Relaxed crystal structures

Mn3NiP4 (Pm), relaxed in PBE:
{"group": "Pm", "cell": {"a": 5.263, "b": 3.011, "c": 5.858, "beta": 90.22}, "sites": [["Ni", "1a", 0, 0, 0], ["Mn", "1a", 0.5006, 0, 0.0964], ["Mn", "1b", 0.4948, 0.5, 0.4922], ["Mn", "1b", 0.9943, 0.5, 0.5948], ["P", "1a", 0.1976, 0, 0.3684], ["P", "1a", 0.6885, 0, 0.7312], ["P", "1b", 0.3148, 0.5, 0.8542], ["P", "1b", 0.8017, 0.5, 0.2358]]}

MnIn3P4 (I-42m), relaxed in r2SCAN:
{"group": "I-42m", "cell": {"a": 5.782, "c": 11.679}, "sites": [["Mn", "2a", 0, 0, 0], ["In", "2b", 0, 0, 0.5], ["In", "4d", 0, 0.5, 0.25], ["P", "8i", 0.2368, 0.2368, 0.1197]]}
